Relaxed structures: Fm-3m Cu(110) on P21/c NdCuS2(001)

10 cells of Cu(110) on 2 of NdCuS2(001), with [001] along [010]; the film is strained by +2.9% and +0.5% in the plane and −0.7% along its normal. The learned potential PET-MAD placed the film on the substrate, for up to three pairs of terminations. DFT then relaxed up to 6 Å on each side of the interface, with the rest of the substrate held and the rest of the film rigid, and the same atoms of each slab alone.

The interface (Cu128Nd28S56), relaxed in r2SCAN+rVV10:
212
Lattice="0 7.1719 0 -12.9913 0 0 0 0 50.4" pbc="T T F"
S -10.388 5.082 7.289
S -3.893 5.082 7.289
Nd -11.06 0.262 8.631
Nd -4.564 0.262 8.631
Cu -12.018 4.679 8.844
Cu -5.523 4.679 8.844
S -7.175 6.425 8.91
S -0.679 6.425 8.91
S -12.737 2.599 9.073
S -6.241 2.599 9.073
Nd -8.689 4.093 9.277
Nd -2.193 4.093 9.277
Cu -7.368 1.136 10.415
Cu -0.872 1.136 10.415
S -9.59 1.67 10.574
S -3.095 1.67 10.574
S -10.749 5.561 10.737
S -4.253 5.561 10.737
Cu -6.507 6.016 11.127
Cu -0.012 6.016 11.127
Nd -11.607 3.182 12.062
Nd -5.112 3.182 12.062
S -7.717 4.408 12.29
S -1.222 4.408 12.29
S -6.622 0.827 12.637
S -0.126 0.827 12.637
Nd -9.216 6.823 12.787
Nd -2.72 6.823 12.787
Cu -7.857 2.463 13.766
Cu -1.361 2.463 13.766
S -10.082 1.969 14.155
S -3.586 1.969 14.155
S -11.201 5.203 14.17
S -4.706 5.203 14.17
Cu -6.93 4.709 14.559
Cu -0.435 4.709 14.559
Nd -12.071 0.37 15.499
Nd -5.575 0.37 15.499
S -8.176 6.346 15.675
S -1.68 6.346 15.675
S -7.082 2.76 16.03
S -0.586 2.76 16.03
Nd -9.682 3.956 16.206
Nd -3.186 3.956 16.206
Cu -8.327 1.123 17.146
Cu -1.831 1.123 17.146
S -10.552 1.617 17.535
S -4.056 1.617 17.535
S -11.671 5.555 17.55
S -5.176 5.555 17.55
Cu -7.4 6.049 17.939
Cu -0.905 6.049 17.939
Nd -12.541 3.216 18.879
Nd -6.045 3.216 18.879
S -8.646 4.412 19.055
S -2.15 4.412 19.055
S -7.552 0.826 19.411
S -1.056 0.826 19.411
Nd -10.152 6.802 19.587
Nd -3.656 6.802 19.587
Cu -8.797 2.463 20.527
Cu -2.301 2.463 20.527
S -11.022 1.969 20.916
S -4.526 1.969 20.916
S -12.141 5.203 20.931
S -5.646 5.203 20.931
Cu -7.87 4.709 21.32
Cu -1.375 4.709 21.32
Nd -6.515 0.37 22.26
Nd -0.019 0.37 22.26
S -9.116 6.346 22.436
S -2.62 6.346 22.436
S -8.021 2.76 22.791
S -1.526 2.76 22.791
Nd -10.622 3.956 22.967
Nd -4.126 3.956 22.967
Cu -9.267 1.123 23.907
Cu -2.771 1.123 23.907
S -11.492 1.617 24.296
S -4.996 1.617 24.296
S -12.611 5.555 24.311
S -6.116 5.555 24.311
Cu -8.34 6.049 24.7
Cu -1.845 6.049 24.7
Nd -6.972 3.239 25.665
Nd -0.483 3.227 25.653
S -9.569 4.418 25.827
S -3.081 4.415 25.798
S -8.507 0.849 26.158
S -1.992 0.836 26.16
Nd -11.089 6.789 26.372
Nd -4.582 6.799 26.362
Cu -3.225 2.467 27.291
Cu -9.718 2.457 27.365
S -11.957 1.968 27.682
S -5.454 1.984 27.692
S -6.587 5.217 27.798
S -0.098 5.241 27.775
Cu -8.799 4.707 28.125
Cu -2.302 4.736 28.075
Nd -7.567 0.429 28.898
Nd -1.037 0.412 29.011
S -3.562 6.333 29.12
S -10.044 6.262 29.225
S -2.387 2.832 29.515
S -8.921 2.833 29.625
Nd -11.582 3.904 29.711
Nd -4.964 3.945 29.711
Cu -3.503 0.956 30.745
Cu -9.8 0.958 30.805
S -12.121 1.129 30.916
S -5.864 1.18 30.966
Cu -2.298 2.822 31.941
Cu -9.966 6.004 31.868
Cu -7.446 2.754 31.96
Cu -12.723 6.318 31.959
Cu -7.477 6.382 32.002
Cu -4.897 6.392 32.03
Cu -2.268 6.355 31.987
Cu -9.916 3.001 32.109
Cu -12.755 2.823 32.184
Cu -4.82 2.731 32.27
Cu -6.145 4.593 33.148
Cu -11.29 0.948 33.171
Cu -8.792 0.947 33.169
Cu -1.008 0.963 33.225
Cu -11.412 4.585 33.21
Cu -3.603 4.606 33.189
Cu -0.981 4.611 33.179
Cu -3.494 0.945 33.289
Cu -8.63 4.589 33.294
Cu -6.196 0.957 33.354
Cu -2.257 2.821 34.427
Cu -10.052 6.333 34.434
Cu -10.056 2.781 34.502
Cu -7.461 2.772 34.483
Cu -2.259 6.327 34.491
Cu -12.654 6.387 34.482
Cu -7.447 6.361 34.532
Cu -4.853 6.359 34.527
Cu -12.669 2.758 34.556
Cu -4.854 2.78 34.618
Cu -11.338 0.973 35.701
Cu -8.762 0.977 35.71
Cu -0.985 0.976 35.725
Cu -11.367 4.574 35.737
Cu -6.166 4.566 35.742
Cu -3.541 4.577 35.746
Cu -0.946 4.578 35.73
Cu -6.169 0.98 35.78
Cu -3.549 0.983 35.752
Cu -8.768 4.571 35.764
Cu -12.654 2.76 37.011
Cu -10.059 2.767 36.995
Cu -7.462 2.773 36.998
Cu -4.855 2.781 37.038
Cu -2.259 2.775 36.977
Cu -12.653 6.373 36.996
Cu -10.058 6.37 36.982
Cu -7.464 6.362 37.017
Cu -4.86 6.354 37.011
Cu -2.259 6.369 37.003
Cu -11.355 0.982 38.255
Cu -8.757 0.982 38.255
Cu -6.159 0.982 38.255
Cu -3.561 0.982 38.255
Cu -0.962 0.982 38.255
Cu -11.355 4.568 38.255
Cu -8.757 4.568 38.255
Cu -6.159 4.568 38.255
Cu -3.561 4.568 38.255
Cu -0.962 4.568 38.255
Cu -12.653 2.775 39.482
Cu -10.054 2.775 39.482
Cu -7.456 2.775 39.482
Cu -4.858 2.775 39.482
Cu -2.26 2.775 39.482
Cu -12.653 6.361 39.482
Cu -10.054 6.361 39.482
Cu -7.456 6.361 39.482
Cu -4.858 6.361 39.482
Cu -2.26 6.361 39.482
Cu -11.351 0.982 40.705
Cu -8.753 0.982 40.705
Cu -6.154 0.982 40.705
Cu -3.556 0.982 40.705
Cu -0.958 0.982 40.705
Cu -11.351 4.568 40.705
Cu -8.753 4.568 40.705
Cu -6.154 4.568 40.705
Cu -3.556 4.568 40.705
Cu -0.958 4.568 40.705
Cu -12.652 2.773 42
Cu -10.054 2.773 42
Cu -7.455 2.773 42
Cu -4.857 2.773 42
Cu -2.259 2.773 42
Cu -12.652 6.359 42
Cu -10.054 6.359 42
Cu -7.455 6.359 42
Cu -4.857 6.359 42
Cu -2.259 6.359 42
Cu -11.354 0.979 43.111
Cu -8.755 0.979 43.111
Cu -6.157 0.979 43.111
Cu -3.559 0.979 43.111
Cu -0.961 0.979 43.111
Cu -11.354 4.565 43.111
Cu -8.755 4.565 43.111
Cu -6.157 4.565 43.111
Cu -3.559 4.565 43.111
Cu -0.961 4.565 43.111

The strained slab of Fm-3m Cu(110) alone (Cu100), relaxed in r2SCAN+rVV10:
100
Lattice="0 7.1719 0 -12.9913 0 0 0 0 24" pbc="T T F"
Cu -12.662 2.782 6.498
Cu -10.065 2.782 6.498
Cu -7.466 2.781 6.498
Cu -4.868 2.781 6.498
Cu -2.27 2.78 6.498
Cu -12.663 6.366 6.498
Cu -10.065 6.365 6.498
Cu -7.466 6.366 6.498
Cu -4.868 6.367 6.498
Cu -2.27 6.367 6.498
Cu -11.363 0.988 7.606
Cu -8.766 0.988 7.606
Cu -6.167 0.988 7.607
Cu -3.569 0.988 7.607
Cu -0.97 0.988 7.607
Cu -11.364 4.574 7.608
Cu -8.765 4.574 7.607
Cu -6.167 4.574 7.607
Cu -3.569 4.574 7.606
Cu -0.971 4.574 7.607
Cu -12.664 2.781 8.896
Cu -10.065 2.781 8.897
Cu -7.467 2.781 8.897
Cu -4.869 2.781 8.897
Cu -2.27 2.781 8.897
Cu -12.663 6.367 8.896
Cu -10.065 6.367 8.897
Cu -7.467 6.367 8.896
Cu -4.869 6.367 8.897
Cu -2.27 6.367 8.897
Cu -11.365 0.988 10.126
Cu -8.767 0.988 10.127
Cu -6.168 0.988 10.127
Cu -3.571 0.988 10.127
Cu -0.972 0.988 10.127
Cu -11.365 4.574 10.127
Cu -8.767 4.574 10.127
Cu -6.169 4.574 10.126
Cu -3.57 4.574 10.126
Cu -0.972 4.574 10.126
Cu -12.666 2.781 11.376
Cu -10.067 2.781 11.376
Cu -7.469 2.781 11.376
Cu -4.871 2.781 11.376
Cu -2.273 2.781 11.376
Cu -12.666 6.367 11.376
Cu -10.068 6.367 11.376
Cu -7.469 6.367 11.376
Cu -4.871 6.367 11.376
Cu -2.273 6.367 11.376
Cu -11.368 0.988 12.62
Cu -8.77 0.988 12.62
Cu -6.171 0.988 12.62
Cu -3.573 0.988 12.62
Cu -0.975 0.988 12.62
Cu -11.368 4.574 12.62
Cu -8.77 4.574 12.62
Cu -6.171 4.574 12.62
Cu -3.573 4.574 12.62
Cu -0.975 4.574 12.62
Cu -12.665 2.781 13.847
Cu -10.067 2.781 13.847
Cu -7.469 2.781 13.847
Cu -4.87 2.781 13.847
Cu -2.272 2.781 13.847
Cu -12.665 6.367 13.847
Cu -10.067 6.367 13.847
Cu -7.469 6.367 13.847
Cu -4.87 6.367 13.847
Cu -2.272 6.367 13.847
Cu -11.364 0.989 15.069
Cu -8.765 0.989 15.069
Cu -6.167 0.989 15.069
Cu -3.569 0.989 15.069
Cu -0.971 0.989 15.069
Cu -11.364 4.575 15.069
Cu -8.765 4.575 15.069
Cu -6.167 4.575 15.069
Cu -3.569 4.575 15.069
Cu -0.971 4.575 15.069
Cu -12.665 2.779 16.364
Cu -10.066 2.779 16.364
Cu -7.468 2.779 16.364
Cu -4.87 2.779 16.364
Cu -2.272 2.779 16.364
Cu -12.665 6.365 16.364
Cu -10.066 6.365 16.364
Cu -7.468 6.365 16.364
Cu -4.87 6.365 16.364
Cu -2.272 6.365 16.364
Cu -11.366 0.986 17.476
Cu -8.768 0.986 17.476
Cu -6.17 0.986 17.476
Cu -3.572 0.986 17.476
Cu -0.973 0.986 17.476
Cu -11.366 4.572 17.476
Cu -8.768 4.572 17.476
Cu -6.17 4.572 17.476
Cu -3.572 4.572 17.476
Cu -0.973 4.572 17.476
